Relaxed point defects in In4GeS4 (Pa-3)

Each is one defect in a periodic cell, named by the atoms that it adds and removes. Nearby atoms may have rearranged, and its site needn't be the most stable one. Unless it was free, the lattice is the bulk crystal's, which may come from another functional.

One interstitial Ge atom (Ge9In32S32, charge +4), loosely relaxed in r2SCAN:
73
Lattice="12.3044 0 0 0 12.3044 0 0 0 12.3044" pbc="T T T"
In 8.955 6.133 0.128
In 6.831 9.042 0.409
S 9.407 2.134 0.512
In 9.612 11.764 0.705
S 9.301 8.42 0.907
S 7.151 11.475 0.876
S 11.231 5.067 0.966
Ge 1.39 1.119 1.24
Ge 4.892 7.449 1.209
Ge 9.844 3.638 2.047
S 5.234 2.971 2.105
S 0.936 9.157 2.104
In 5.576 5.377 2.675
In 2.789 2.703 2.764
In 3.404 8.957 2.757
In 0.417 11.525 2.792
S 8.314 5.017 2.948
S 2.126 5.181 3.032
S 4.065 11.417 3.001
S 10.21 11.446 3.111
In 6.589 11.618 3.282
In 9.551 9.005 3.432
In 12.031 5.568 3.519
S 11.083 3.051 3.815
S 7.103 9.249 4.016
In 8.634 3.159 4.831
Ge 11.063 7.524 4.965
S 5.317 5.136 5.147
Ge 7.146 1.072 5.157
S 2.876 2.089 5.228
S 3.172 8.269 5.212
S 0.94 11.371 5.217
In 2.91 5.778 5.4
In 3.37 11.874 5.4
In 5.204 2.723 5.826
In 0.803 8.961 5.764
In 6.857 9.552 6.54
S 11.313 0.979 6.924
In 9.505 6.771 6.931
In 8.888 0.306 6.989
S 7.055 7.105 7.008
In 11.719 3.422 7.11
S 9.257 4.177 7.089
S 9.288 10.135 7.094
Ge 1.422 5.037 7.443
Ge 4.886 11.065 7.384
S 5.232 3.143 8.312
S 0.912 9.299 8.279
In 5.706 0.715 8.922
In 3.385 9.537 8.882
In 2.793 3.406 8.972
In 0.43 6.931 8.991
S 2.123 0.941 9.171
S 3.964 7.059 9.157
In 11.937 0.566 9.326
S 10.191 7.047 9.346
S 8.245 0.847 9.358
In 6.465 6.923 9.407
In 8.797 3.265 9.611
In 9.51 9.523 9.571
S 11.36 3.11 9.885
S 7.06 9.249 10.196
Ge 7.221 4.894 10.897
Ge 11.114 11.012 10.997
S 5.237 0.913 11.353
S 2.961 4.054 11.43
S 3.146 10.122 11.358
In 2.848 0.312 11.527
S 0.859 7.014 11.453
In 3.33 6.589 11.568
In 5.332 3.319 11.908
In 0.758 9.482 11.892
In 12.024 2.678 12.261

One interstitial Ge atom (Ge9In32S32, charge -2), relaxed in r2SCAN:
73
Lattice="12.3044 0 0 0 12.3044 0 0 0 12.3044" pbc="T T T"
Ge 0.304 0.788 0.313
In 11.523 3.074 0.361
In 6.847 9.064 0.473
In 9.706 12.008 0.696
In 8.854 5.791 0.751
S 9.102 2.221 0.911
S 9.213 8.298 0.925
S 11.308 5.444 0.993
S 7.176 11.464 1.013
Ge 4.912 7.44 1.24
Ge 2.898 0.219 1.942
S 5.314 3.142 2.13
S 0.89 9.114 2.089
In 0.58 11.606 2.734
In 2.771 2.651 2.834
In 5.754 5.49 2.802
In 3.308 8.818 2.778
S 2.085 5.115 3.024
S 10.296 11.389 3.102
S 8.275 5.284 3.166
In 8.916 2.807 3.36
In 11.884 5.411 3.416
In 9.646 8.943 3.365
S 4.308 11.128 3.495
In 6.837 11.57 3.461
S 11.382 3.03 4.056
S 7.196 9.142 4.056
Ge 11.081 7.406 4.915
Ge 7.537 1.281 4.975
S 5.213 5.203 5.227
S 3.09 8.151 5.224
S 0.889 11.33 5.29
S 3.104 2.125 5.408
In 2.762 5.641 5.416
In 3.259 11.926 5.709
In 5.503 2.768 5.752
In 0.742 8.909 5.773
In 11.549 3.349 6.607
In 6.859 9.538 6.552
In 9.493 6.559 6.822
In 9.053 0.428 6.96
S 9.123 4.049 6.978
S 7.076 7.112 7.125
S 9.231 10.201 7.052
S 11.447 0.971 7.263
Ge 1.24 4.868 7.403
Ge 4.913 11.039 7.51
S 5.322 3.162 8.269
S 0.942 9.207 8.278
In 2.84 3.382 8.854
In 0.415 6.822 8.949
In 5.771 0.757 8.957
S 2.22 0.941 9.024
In 3.392 9.508 8.985
S 10.187 6.947 9.212
S 4.017 7.038 9.165
S 8.278 0.986 9.297
In 8.881 3.471 9.466
In 9.443 9.4 9.517
In 6.517 6.867 9.551
In 12.032 0.901 9.809
S 11.304 3.375 10.09
S 6.96 9.249 10.24
Ge 10.937 11.009 10.881
Ge 7.375 4.906 11.059
S 3.068 4.039 11.342
S 5.241 0.943 11.353
S 0.953 7.086 11.36
S 3.052 10.21 11.368
In 2.75 0.5 11.533
In 3.375 6.558 11.574
In 5.45 3.35 11.929
In 0.639 9.554 11.856

One interstitial Ge atom (Ge9In32S32, charge -4), loosely relaxed in r2SCAN:
73
Lattice="12.3044 0 0 0 12.3044 0 0 0 12.3044" pbc="T T T"
In 11.769 2.803 0.318
In 6.871 9.009 0.383
S 9.415 2.12 0.696
In 9.09 5.807 0.706
In 9.519 11.915 0.666
S 11.537 5.232 0.921
S 9.316 8.359 0.859
S 7.071 11.456 0.892
Ge 1.323 1.188 1.201
Ge 5.003 7.383 1.298
Ge 6.23 3.015 1.73
S 0.945 9.077 2.013
In 0.443 11.471 2.638
In 5.893 5.346 2.767
In 3.421 8.828 2.753
S 10.244 11.357 3.023
S 4.744 1.959 3.07
In 8.695 2.818 3.099
S 2.144 5.133 3.122
S 4.052 11.208 3.111
In 2.322 2.603 3.155
S 8.549 5.433 3.163
In 9.575 8.91 3.329
In 11.891 5.387 3.382
In 6.605 11.632 3.372
S 11.372 3.022 3.993
S 7.141 9.181 3.981
Ge 7.56 1.28 4.873
Ge 11.09 7.408 4.852
S 0.88 11.254 5.092
S 3.153 8.143 5.215
S 5.303 4.999 5.251
In 2.93 5.621 5.483
In 3.29 11.835 5.48
S 2.551 2.007 5.597
In 5.265 2.473 5.663
In 0.782 8.859 5.698
In 11.662 3.361 6.481
In 6.834 9.573 6.503
In 9.042 0.462 6.821
In 9.531 6.611 6.806
S 9.29 4.108 7.039
S 7.105 7.127 7.035
S 11.478 0.941 7.085
S 9.26 10.225 7.06
Ge 1.27 4.918 7.398
Ge 4.945 11.18 7.438
S 0.991 9.323 8.191
In 5.644 1.347 8.373
In 0.465 6.951 8.839
S 5.118 3.842 8.892
In 3.494 9.558 8.894
S 8.18 1.145 9.104
In 2.653 3.563 9.149
S 2.114 1.045 9.245
S 10.259 7.156 9.185
S 4.111 7.119 9.262
In 11.923 0.799 9.527
In 8.983 3.53 9.525
In 6.655 6.867 9.486
In 9.547 9.591 9.491
S 11.479 3.216 10.123
S 7.113 9.305 10.156
S 5.295 0.874 10.931
Ge 11.06 11.093 11.007
Ge 7.474 4.981 11.104
S 0.984 7.132 11.268
S 3.106 10.234 11.363
In 2.972 0.461 11.565
In 5.38 3.336 11.591
S 2.843 4.075 11.641
In 3.425 6.558 11.648
In 0.737 9.541 11.809

One interstitial Ge atom (Ge9In32S32, charge +1, atomic moments summing to 0.5 μB), loosely relaxed in r2SCAN:
73
Lattice="12.3044 0 0 0 12.3044 0 0 0 12.3044" pbc="T T T"
Ge 1.308 4.875 0.265
In 11.527 2.746 0.406
In 6.915 8.973 0.456
In 8.799 5.804 0.763
In 9.531 11.856 0.766
S 9.159 2.076 0.934
S 7.093 11.394 0.944
S 9.288 8.274 0.982
S 11.204 5.224 1.081
Ge 1.205 1.212 1.264
Ge 4.964 7.436 1.286
S 5.166 3.035 2.086
S 0.931 9.125 2.118
In 2.728 2.7 2.803
In 5.676 5.407 2.796
In 3.394 8.903 2.774
In 0.43 11.524 2.808
S 4.06 11.354 3.025
S 2.044 5.183 3.115
S 8.188 5.206 3.136
S 10.22 11.351 3.143
In 8.886 2.751 3.39
In 9.535 8.909 3.448
In 6.581 11.561 3.38
In 11.816 5.412 3.514
S 11.335 3.01 4.08
S 7.082 9.185 4.08
Ge 7.402 1.227 4.906
Ge 11.05 7.432 4.98
S 3.034 2.076 5.236
S 5.202 5.207 5.223
S 3.128 8.229 5.226
S 0.95 11.355 5.236
In 3.387 11.861 5.407
In 2.776 5.716 5.467
In 5.435 2.768 5.687
In 0.757 8.929 5.752
In 11.533 3.327 6.596
In 6.887 9.517 6.598
In 8.911 0.422 6.906
In 9.528 6.578 6.925
S 11.351 0.898 7.095
S 9.167 4.064 7.093
S 7.104 7.081 7.075
S 9.264 10.21 7.115
Ge 1.219 4.846 7.372
Ge 4.923 11.079 7.38
S 5.255 3.093 8.195
S 0.933 9.236 8.281
In 2.797 3.324 8.764
In 5.732 0.725 8.926
In 0.406 6.831 8.859
In 3.385 9.611 8.88
S 4.1 7.165 9.069
S 2.084 0.92 9.207
S 8.234 0.932 9.294
S 10.226 7.075 9.31
In 11.867 0.704 9.525
In 8.907 3.384 9.535
In 6.607 6.882 9.493
In 9.545 9.534 9.556
S 11.333 3.087 10.197
S 7.103 9.246 10.236
Ge 7.416 4.912 11.038
S 3.309 4.193 11.113
Ge 11.048 11.033 11.073
S 1.067 6.989 11.297
S 5.187 0.912 11.359
S 3.08 10.172 11.364
In 3.626 6.745 11.465
In 2.759 0.41 11.592
In 5.548 3.305 11.905
In 0.708 9.501 11.939

One interstitial Ge atom (Ge9In32S32, charge +3, atomic moments summing to 0.7 μB), loosely relaxed in r2SCAN:
73
Lattice="12.3044 0 0 0 12.3044 0 0 0 12.3044" pbc="T T T"
S 9.407 2.037 0.278
In 8.84 6.015 0.396
In 6.843 9.002 0.39
In 9.596 11.767 0.627
S 9.3 8.378 0.9
S 7.142 11.436 0.86
S 11.128 4.905 1.077
Ge 1.393 1.14 1.238
Ge 4.896 7.426 1.218
S 5.233 2.997 2.108
Ge 9.715 3.384 2.142
S 0.947 9.174 2.088
In 5.643 5.398 2.722
In 3.413 8.96 2.744
In 2.785 2.745 2.752
In 0.419 11.543 2.772
S 2.111 5.209 3.037
S 8.254 5.181 2.973
S 4.08 11.422 3
S 10.205 11.477 3.048
In 6.602 11.653 3.264
In 9.557 9.033 3.395
In 11.986 5.564 3.501
S 7.108 9.289 4.002
S 11.187 3.179 4.14
In 8.632 3.297 4.862
Ge 11.066 7.55 4.926
Ge 7.179 1.145 5.114
S 2.869 2.098 5.216
S 5.275 5.152 5.179
S 3.176 8.283 5.203
S 0.942 11.377 5.2
In 2.869 5.788 5.415
In 3.37 11.887 5.392
In 5.196 2.734 5.823
In 0.801 8.965 5.754
In 6.854 9.561 6.529
In 11.705 3.414 6.831
S 11.32 0.953 6.945
In 9.529 6.777 6.905
In 8.898 0.335 6.954
S 7.069 7.117 7.006
S 9.276 10.15 7.076
S 9.261 4.198 7.165
Ge 1.384 4.998 7.438
Ge 4.885 11.073 7.381
S 5.224 3.136 8.309
S 0.93 9.276 8.271
In 5.714 0.721 8.929
In 3.397 9.524 8.879
In 2.774 3.388 8.964
In 0.416 6.904 8.987
S 2.14 0.918 9.16
S 3.992 7.054 9.177
In 11.938 0.607 9.339
S 8.25 0.861 9.325
S 10.193 7.073 9.312
In 6.505 6.898 9.417
In 9.523 9.529 9.551
In 8.906 3.258 9.707
S 11.464 3.135 9.889
S 7.067 9.243 10.175
Ge 7.257 4.883 10.929
Ge 11.136 11.001 10.968
S 5.239 0.92 11.362
S 2.961 4.041 11.423
S 3.148 10.117 11.354
In 2.846 0.313 11.528
S 0.847 6.981 11.458
In 3.325 6.57 11.582
In 5.337 3.334 11.906
In 0.757 9.455 11.873
In 11.973 2.634 12.277

One interstitial Ge atom (Ge9In32S32, charge -1, atomic moments summing to 0.5 μB), relaxed in r2SCAN:
73
Lattice="12.3044 0 0 0 12.3044 0 0 0 12.3044" pbc="T T T"
Ge 0.337 0.677 0.397
In 11.526 2.983 0.403
In 6.874 9.041 0.457
In 8.888 5.795 0.748
In 9.619 12.002 0.74
S 9.095 2.205 0.929
S 9.25 8.31 0.923
S 11.336 5.376 0.963
S 7.129 11.457 1
Ge 4.933 7.432 1.233
Ge 2.975 0.255 1.89
S 5.345 3.151 2.137
S 0.92 9.102 2.098
In 5.779 5.5 2.812
In 3.338 8.793 2.791
In 0.591 11.564 2.758
In 2.831 2.664 2.87
S 2.096 5.115 3.03
S 10.298 11.392 3.11
S 8.299 5.309 3.168
In 8.905 2.83 3.377
In 11.891 5.419 3.395
In 9.628 8.948 3.375
S 4.247 11.146 3.497
In 6.78 11.59 3.45
S 11.373 3.042 4.048
S 7.171 9.169 4.049
Ge 7.478 1.307 4.949
Ge 11.08 7.407 4.909
S 5.216 5.217 5.235
S 3.101 8.157 5.235
S 0.908 11.337 5.271
S 3.081 2.136 5.429
In 2.765 5.648 5.419
In 3.269 11.944 5.743
In 5.48 2.793 5.782
In 0.747 8.908 5.764
In 11.548 3.369 6.588
In 6.863 9.532 6.551
In 9.507 6.573 6.84
In 8.976 0.442 6.917
S 9.139 4.062 7.024
S 9.238 10.222 7.028
S 11.39 0.952 7.13
S 7.085 7.112 7.115
Ge 1.235 4.884 7.406
Ge 4.928 11.032 7.522
S 5.296 3.146 8.297
S 0.95 9.238 8.269
In 2.815 3.402 8.878
In 0.416 6.856 8.938
In 5.779 0.745 8.974
S 2.109 0.955 9.016
In 3.403 9.483 8.965
S 4.045 7.03 9.178
S 10.198 7.018 9.224
S 8.282 0.973 9.294
In 8.896 3.458 9.501
In 6.556 6.883 9.548
In 9.489 9.489 9.488
In 11.898 0.814 9.608
S 11.333 3.246 10.126
S 7.015 9.266 10.232
Ge 10.976 11.038 10.991
Ge 7.387 4.915 11.071
In 2.707 0.466 11.445
S 5.183 0.949 11.361
S 3.056 4.039 11.363
S 0.955 7.092 11.355
S 3.073 10.207 11.353
In 3.378 6.557 11.579
In 5.443 3.363 11.93
In 0.685 9.544 11.875

One interstitial S atom (Ge8In32S33, charge +2), loosely relaxed in r2SCAN:
73
Lattice="12.3044 0 0 0 12.3044 0 0 0 12.3044" pbc="T T T"
In 11.556 2.701 0.502
In 6.852 8.864 0.463
In 9.527 11.876 0.741
S 7.109 11.313 0.877
S 9.16 2.092 0.98
S 11.361 5.169 0.953
S 9.248 8.187 0.975
Ge 1.273 1.223 1.312
In 9.022 5.727 1.267
Ge 4.869 7.427 1.376
S 0.903 9.16 2.145
S 5.217 3.033 2.289
In 3.349 8.941 2.846
In 0.43 11.548 2.825
In 2.711 2.747 2.883
In 5.679 5.461 2.94
S 2.126 5.22 3.094
S 4.019 11.399 3.051
S 10.208 11.394 3.133
In 6.543 11.611 3.282
In 11.938 5.406 3.402
In 9.552 8.963 3.425
In 8.962 2.659 3.489
S 8.198 5.136 3.475
S 11.453 2.977 3.995
S 7.083 9.252 3.969
Ge 7.383 1.17 4.936
Ge 11.074 7.405 4.895
S 3.01 2.089 5.325
S 5.154 5.156 5.344
S 3.108 8.252 5.304
S 0.924 11.351 5.264
In 3.352 11.879 5.446
In 2.752 5.748 5.498
In 5.423 2.726 5.783
In 0.712 8.924 5.77
In 11.673 3.288 6.494
In 6.886 9.65 6.454
S 7.073 7.193 6.735
In 9.493 6.542 6.803
In 8.963 0.316 6.865
S 9.267 3.988 6.893
S 11.372 0.901 7.138
S 9.291 10.122 7.119
Ge 1.255 4.824 7.444
Ge 4.866 11.053 7.424
S 5.306 3.124 8.324
S 0.787 9.165 8.312
In 2.834 3.353 8.934
In 3.258 9.593 8.92
In 5.713 0.722 8.954
In 0.414 6.75 9.024
In 6.357 7.152 9.066
S 2.193 0.892 9.244
S 3.913 7.105 9.189
S 8.26 0.831 9.272
In 9.21 3.117 9.282
S 9.966 6.888 9.374
In 11.984 0.61 9.544
In 9.444 9.511 9.601
Ge 7.997 5.324 9.895
S 6.996 9.279 10.219
S 11.5 3.006 10.256
Ge 11.052 10.982 11.079
S 5.289 0.932 11.423
S 3.142 4.101 11.382
S 0.936 7.034 11.432
S 3.097 10.184 11.398
In 2.827 0.4 11.654
In 3.402 6.629 11.654
In 0.718 9.475 11.937
S 7.095 5.195 12.044
In 5.338 3.266 12.144

One interstitial S atom (Ge8In32S33, charge +4), loosely relaxed in r2SCAN:
73
Lattice="12.3044 0 0 0 12.3044 0 0 0 12.3044" pbc="T T T"
In 6.846 8.91 0.445
In 11.613 2.684 0.676
In 9.029 5.606 0.829
S 9.21 8.096 0.837
In 9.578 11.828 0.788
S 7.146 11.331 0.89
S 11.427 5.155 0.967
S 9.231 2.018 1.079
Ge 4.883 7.45 1.324
Ge 1.295 1.18 1.386
S 0.921 9.154 2.212
S 5.252 3.016 2.308
In 2.727 2.8 2.845
In 3.379 8.961 2.838
In 5.7 5.472 2.851
In 0.399 11.536 2.896
S 8.221 5.119 3.11
S 3.996 11.434 3.073
S 2.119 5.248 3.165
S 10.187 11.271 3.16
In 9.495 8.825 3.344
In 6.523 11.606 3.273
In 11.901 5.416 3.421
In 8.912 2.672 3.498
S 7.041 9.236 3.937
S 11.433 2.975 4.028
Ge 7.332 1.181 4.939
Ge 11.028 7.375 4.914
S 5.255 5.203 5.296
S 3.083 8.37 5.306
S 2.895 2.157 5.376
S 0.809 11.471 5.368
In 2.865 5.866 5.516
In 3.273 11.898 5.459
In 5.398 2.786 5.751
In 0.644 8.986 5.764
In 0.235 3.061 6.256
In 6.879 9.721 6.402
In 8.87 0.251 6.844
S 7.042 7.284 6.784
In 9.481 6.738 6.952
S 9.339 10.122 7.033
S 11.092 1.354 7.449
Ge 4.844 11.101 7.397
Ge 1.403 5.034 7.529
S 8.491 4.26 7.654
S 0.771 9.318 8.292
S 5.317 3.174 8.424
In 3.211 9.676 8.908
In 5.734 0.649 9.03
In 0.307 6.939 9.021
In 6.245 7.378 9.082
S 2.289 0.979 9.242
In 9.603 2.717 9.225
In 2.76 3.501 9.158
Ge 6.898 4.824 9.192
S 3.815 7.189 9.158
S 8.256 0.635 9.314
S 10.093 7.104 9.356
In 9.544 9.598 9.546
In 12.158 0.595 9.685
S 7.058 9.365 10.212
S 11.677 3.027 10.443
Ge 11.096 10.982 11.127
S 7.683 4.061 11.28
S 0.919 7.022 11.429
S 3.075 10.172 11.402
S 5.248 0.8 11.462
S 3.276 4.136 11.531
In 3.377 6.705 11.637
In 2.802 0.361 11.702
In 0.715 9.442 12.001
In 5.449 3.116 12.155

One interstitial S atom (Ge8In32S33, charge -2), loosely relaxed in r2SCAN:
73
Lattice="12.3044 0 0 0 12.3044 0 0 0 12.3044" pbc="T T T"
In 11.586 2.708 0.371
In 6.889 8.875 0.363
In 9.661 11.585 0.76
S 11.298 5.138 0.945
In 8.853 5.661 0.892
S 9.279 8.218 0.921
S 7.164 11.314 0.853
S 9.519 1.693 1.12
Ge 1.176 1.149 1.231
Ge 4.973 7.296 1.249
S 7.461 3.615 1.495
S 1.041 9.132 2.041
S 4.688 2.984 2.125
In 5.921 5.257 2.714
In 3.508 8.909 2.721
In 0.379 11.466 2.744
In 2.39 2.751 2.86
S 1.97 5.253 3.045
S 4.114 11.382 3.006
S 10.22 11.141 3.177
In 6.663 11.659 3.27
In 11.767 5.451 3.383
In 9.463 8.701 3.414
In 8.854 3.038 3.513
S 8.505 5.741 3.598
S 7.047 9.267 4.013
S 11.347 3.068 4.108
Ge 7.407 1.309 4.881
Ge 11.127 7.43 4.945
S 5.218 5.161 5.142
S 3.199 8.248 5.19
S 0.968 11.354 5.174
S 2.899 2.078 5.296
In 2.798 5.731 5.362
In 3.39 11.886 5.376
In 5.32 2.731 5.642
In 0.817 8.929 5.712
In 6.897 9.618 6.518
In 11.571 3.411 6.617
In 9.492 6.564 6.78
In 8.914 0.496 6.884
S 7.075 7.173 6.936
S 11.368 0.958 7.091
S 9.17 4.067 7.096
S 9.272 10.273 7.058
Ge 1.274 4.933 7.37
Ge 4.916 11.115 7.381
S 5.188 3.123 8.177
S 0.974 9.299 8.233
In 5.718 0.781 8.935
In 2.754 3.404 8.891
In 0.443 6.907 8.898
In 3.421 9.589 8.889
S 4.026 7.138 9.142
S 2.076 0.96 9.248
S 10.222 7.079 9.184
S 8.228 0.994 9.263
In 6.562 6.925 9.348
In 11.848 0.734 9.538
In 9.561 9.516 9.483
In 8.826 3.48 9.586
S 7.107 9.293 10.145
S 11.317 3.12 10.186
Ge 7.324 5.102 11.014
Ge 11.119 10.961 10.997
S 2.987 4.073 11.315
S 0.953 7.067 11.339
S 3.188 10.241 11.348
S 5.254 1 11.371
In 3.404 6.565 11.547
In 2.843 0.473 11.632
In 0.822 9.501 11.826
In 5.415 3.441 11.963

One interstitial S atom (Ge8In32S33, charge -4), loosely relaxed in r2SCAN:
73
Lattice="12.3044 0 0 0 12.3044 0 0 0 12.3044" pbc="T T T"
In 0.105 3.889 0.036
S 8.346 1.557 0.377
In 7.52 8.444 0.528
In 9.517 11.626 0.815
In 8.592 5.827 0.877
S 7.037 10.938 0.856
S 9.626 3.023 1.043
Ge 0.885 1.311 1.079
S 11.044 5.929 1.127
S 10.062 9.048 1.069
Ge 4.99 7.483 1.194
S 5.123 3.008 2.067
S 0.906 9.13 2.175
In 2.625 2.601 2.626
In 3.344 8.794 2.733
In 5.51 5.432 2.762
In 0.54 11.607 2.799
S 2.005 5.15 3.019
S 4.089 11.267 3.103
In 6.604 11.512 3.202
S 8.024 5.374 3.336
S 10.255 11.755 3.306
In 11.816 5.587 3.411
In 8.928 3.022 3.474
In 9.795 9.254 3.536
S 11.361 3.223 4.149
S 7.261 9.229 4.092
Ge 7.415 1.243 4.691
Ge 11.08 7.508 5.018
S 3 2.011 5.145
S 5.121 5.138 5.231
S 3.155 8.149 5.248
S 0.981 11.292 5.295
In 2.705 5.647 5.385
In 3.394 11.818 5.447
In 5.391 2.688 5.582
In 0.824 8.887 5.83
In 6.915 9.527 6.583
In 8.931 0.427 6.697
In 11.482 3.443 6.688
In 9.492 6.632 6.894
S 11.354 0.975 6.982
S 9.074 4.117 6.991
S 7.055 7.094 7.083
S 9.296 10.224 7.073
Ge 1.237 4.878 7.398
Ge 4.904 10.993 7.43
S 5.211 3.012 8.124
S 0.991 9.244 8.328
In 2.787 3.329 8.832
In 5.707 0.671 8.925
In 0.451 6.846 8.939
In 3.432 9.517 9.02
S 8.227 0.873 9.082
S 2.115 0.907 9.172
S 4.075 7.077 9.222
S 10.248 7.117 9.259
In 11.883 0.825 9.45
In 8.818 3.325 9.464
In 6.595 6.826 9.543
In 9.632 9.616 9.562
S 11.292 3.237 9.895
S 7.239 9.148 10.291
Ge 7.398 4.82 11.029
Ge 11.13 11.2 11.049
S 3.141 4.012 11.244
S 5.187 0.806 11.347
S 0.931 6.995 11.365
S 3.065 10.136 11.436
In 3.396 6.539 11.641
In 2.71 0.374 11.671
In 5.498 3.233 11.846
In 0.604 9.455 11.957

One interstitial S atom (Ge8In32S33, charge +1, atomic moments summing to 0.6 μB), loosely relaxed in r2SCAN:
73
Lattice="12.3044 0 0 0 12.3044 0 0 0 12.3044" pbc="T T T"
In 6.825 8.894 0.416
In 11.573 2.714 0.456
In 9.535 11.882 0.725
S 11.339 5.169 0.927
S 9.206 8.166 0.93
S 7.116 11.327 0.918
S 9.176 2.097 0.97
In 8.938 5.672 1.043
Ge 1.25 1.206 1.301
Ge 4.862 7.409 1.365
S 0.908 9.155 2.117
S 5.126 2.954 2.365
In 3.36 8.955 2.814
In 0.409 11.533 2.805
In 2.642 2.699 2.941
In 5.693 5.412 2.886
S 2.097 5.185 3.082
S 4.028 11.41 3.073
S 10.194 11.365 3.113
In 6.556 11.602 3.328
S 8.222 5.158 3.354
In 11.9 5.41 3.37
In 9.533 8.925 3.376
In 8.941 2.689 3.469
S 11.421 3 4.019
S 7.08 9.23 3.994
Ge 7.368 1.209 4.944
Ge 11.075 7.412 4.859
S 0.919 11.341 5.24
S 5.178 5.167 5.321
S 3.118 8.24 5.264
S 2.972 2.066 5.382
In 2.77 5.731 5.47
In 3.348 11.854 5.475
In 0.731 8.913 5.748
In 5.388 2.74 5.795
In 11.643 3.341 6.53
In 6.92 9.628 6.485
In 9.523 6.572 6.784
S 7.098 7.179 6.839
In 8.948 0.406 6.888
S 9.248 4.038 6.957
S 11.375 0.929 7.106
S 9.307 10.208 7.087
Ge 1.274 4.854 7.433
Ge 4.913 11.045 7.426
S 5.257 3.116 8.336
S 0.934 9.221 8.277
In 5.728 0.73 8.95
In 2.784 3.33 8.938
In 3.388 9.522 8.926
In 0.465 6.829 8.954
S 2.167 0.863 9.217
S 4.074 7.054 9.232
In 6.558 7.11 9.23
S 10.21 7.086 9.196
S 8.263 0.924 9.295
In 9.124 3.271 9.384
In 11.954 0.639 9.518
In 9.52 9.567 9.547
S 11.497 3.017 10.229
S 7.059 9.382 10.198
Ge 8.216 5.488 10.357
Ge 11.081 11.007 11.072
S 5.224 0.817 11.413
S 2.989 4.033 11.408
S 0.965 7.016 11.383
S 3.111 10.14 11.394
In 2.761 0.334 11.623
In 3.421 6.553 11.648
In 0.724 9.442 11.901
In 5.143 3.101 12.205
S 6.748 4.996 12.163

One interstitial S atom (Ge8In32S33, charge +3, atomic moments summing to 0.6 μB), loosely relaxed in r2SCAN:
73
Lattice="12.3044 0 0 0 12.3044 0 0 0 12.3044" pbc="T T T"
In 6.966 8.903 0.487
In 11.578 2.769 0.681
In 9.585 11.856 0.838
In 8.963 5.742 0.882
S 7.152 11.361 0.875
S 11.416 5.214 1.02
S 9.361 8.297 0.97
S 9.208 2.061 1.089
Ge 4.958 7.452 1.339
Ge 1.264 1.232 1.365
S 0.931 9.19 2.224
S 5.292 3.05 2.268
In 2.754 2.834 2.795
In 3.399 8.95 2.829
In 5.824 5.489 2.88
In 0.423 11.583 2.907
S 4 11.431 3.074
S 2.142 5.272 3.161
S 10.212 11.384 3.231
S 8.316 5.213 3.326
In 6.527 11.623 3.255
In 11.917 5.442 3.431
In 9.557 8.927 3.432
In 8.911 2.754 3.51
S 11.443 2.991 4.035
S 7.072 9.274 3.959
Ge 7.351 1.191 4.901
Ge 11.047 7.381 4.95
S 2.883 2.146 5.319
S 5.253 5.174 5.307
S 3.105 8.36 5.306
S 0.826 11.463 5.382
In 2.876 5.854 5.512
In 3.282 11.896 5.459
In 5.377 2.744 5.685
In 0.669 8.975 5.785
In 0.2 3.064 6.273
In 6.888 9.722 6.429
In 8.877 0.249 6.81
S 7.047 7.289 6.763
In 9.468 6.665 6.935
S 9.353 10.119 7.03
Ge 4.835 11.079 7.399
S 11.054 1.374 7.463
Ge 1.395 5.037 7.52
S 8.476 4.195 7.565
S 5.224 3.074 8.322
S 0.782 9.313 8.312
In 3.22 9.659 8.924
In 5.715 0.607 9.028
In 0.309 6.93 9.031
In 2.719 3.483 9.148
Ge 6.811 4.69 9.059
In 6.265 7.261 9.07
S 2.227 0.972 9.223
S 3.821 7.182 9.164
S 8.229 0.555 9.279
In 9.467 2.709 9.313
S 10.101 7.076 9.339
In 9.536 9.57 9.543
In 12.094 0.6 9.69
S 7.072 9.252 10.225
S 11.607 3.027 10.439
S 7.609 3.88 11.032
Ge 11.063 10.973 11.147
S 5.188 0.741 11.447
S 0.951 7.008 11.438
S 3.044 10.172 11.41
S 3.303 4.129 11.503
In 2.737 0.361 11.681
In 3.422 6.703 11.651
In 0.688 9.426 12.009
In 5.468 3.057 12.101

In in place of one Ge atom (Ge7In33S32, charge +1), loosely relaxed in r2SCAN:
72
Lattice="12.3044 0 0 0 12.3044 0 0 0 12.3044" pbc="T T T"
In 11.388 2.894 0.36
In 6.862 8.961 0.37
In 8.914 5.764 0.681
In 9.505 11.906 0.79
In 0.876 0.877 0.882
S 9.02 2.115 0.914
S 11.332 5.299 0.922
S 9.229 8.265 0.924
S 7.074 11.367 0.936
Ge 4.889 7.431 1.173
S 5.367 3.066 1.976
S 0.914 9.012 2.116
In 5.907 5.514 2.637
In 3.372 8.877 2.742
In 0.349 11.382 2.89
S 4.026 11.343 3.001
S 8.33 5.25 3.133
S 1.985 5.369 3.065
S 10.11 11.314 3.182
In 8.879 2.746 3.372
In 3.405 3.403 3.402
In 11.732 5.401 3.378
In 9.467 8.872 3.394
In 6.545 11.52 3.363
S 11.342 3.007 4.024
S 7.019 9.141 4.062
Ge 7.438 1.173 4.889
Ge 11.009 7.4 4.917
S 4.969 4.964 4.964
S 3.139 8.328 5.246
S 0.917 11.333 5.294
S 3.068 1.982 5.363
In 3.375 11.726 5.396
In 2.642 5.906 5.512
In 0.685 8.913 5.766
In 5.517 2.637 5.907
In 11.512 3.368 6.545
In 6.887 9.48 6.586
In 8.958 0.372 6.87
In 9.477 6.586 6.889
S 9.13 4.065 7.025
S 7.014 7.016 7.012
S 11.366 0.939 7.073
S 9.28 10.165 7.112
Ge 1.176 4.885 7.428
Ge 4.913 11.011 7.397
S 5.252 3.135 8.328
S 0.923 9.229 8.27
In 5.762 0.685 8.914
In 2.748 3.375 8.877
In 3.393 9.472 8.875
S 2.12 0.917 9.017
In 0.372 6.861 8.958
S 4.064 7.025 9.136
S 8.263 0.927 9.236
S 10.164 7.107 9.281
In 11.91 0.793 9.507
In 8.878 3.395 9.474
In 6.586 6.887 9.474
In 9.582 9.581 9.583
S 11.319 3.186 10.118
S 7.109 9.28 10.164
Ge 7.397 4.918 11.009
Ge 11.131 11.129 11.127
S 5.291 0.919 11.332
S 3.008 4.028 11.342
S 3.184 10.116 11.317
In 2.888 0.354 11.385
S 0.939 7.07 11.363
In 3.366 6.547 11.516
In 5.402 3.374 11.723
In 0.792 9.502 11.907
